Relaxed point defects in Cu2CdSnTe2S2 (Fmm2)

Each is one defect in a periodic cell, named by the atoms that it adds and removes. Nearby atoms may have rearranged, and its site needn't be the most stable one. Unless it was free, the lattice is the bulk crystal's, which may come from another functional.

One S vacancy (Cd6Cu12S11Sn6Te12), relaxed in r2SCAN+rVV10:
47
Lattice="-4.1552 8.3332 5.7905 -4.1552 8.3332 -5.7905 -16.6206 8.3332 0" pbc="T T T"
S -18.626 16.658 -4.786
S -6.221 8.257 -4.726
S -10.498 12.522 -4.744
S -14.529 12.754 -4.657
Sn -12.47 12.572 -3.261
Cd -8.349 12.558 -3.274
Cd -20.696 16.661 -3.313
Sn -8.136 8.357 -3.186
Cd -16.692 12.478 -3.216
Sn -16.71 16.667 -3.21
Te -16.66 10.253 -1.624
Te -8.366 14.725 -1.605
Te -8.379 6.237 -1.486
Te -12.566 10.463 -1.501
Te -12.461 14.63 -1.475
Te -4.22 6.251 -1.437
Te -8.349 10.451 -1.443
Te -16.591 14.603 -1.375
Te -20.817 18.713 -1.398
Te -16.56 18.78 -1.439
Cu -18.718 13.836 -0.352
Cu -18.679 19.491 -0.368
Cu -2.054 1.901 -0.067
Cu -10.517 6.397 -0.049
Cu -14.686 10.382 -0.022
Cu -10.479 10.451 0.015
Cu -10.361 14.566 -0.012
Cu -23.026 22.916 0.019
Cu -6.322 6.299 0.063
Cu -6.297 10.413 0.117
Cu -14.473 14.532 0.096
Cu -14.473 18.787 0.084
S -14.636 12.445 1.043
S -10.296 12.513 1.034
S -14.241 16.667 1.025
S -2.021 3.879 1.117
S -6.183 8.339 1.094
S -10.58 8.4 1.073
S -6.345 12.532 1.078
Sn -20.413 16.647 2.107
Cd -8.34 8.33 2.379
Cd -12.452 12.498 2.428
Sn -16.615 12.421 2.539
Sn -8.331 12.494 2.556
Cd -16.01 16.674 2.733
Te -8.319 10.372 4.285
Te -16.776 14.559 4.267
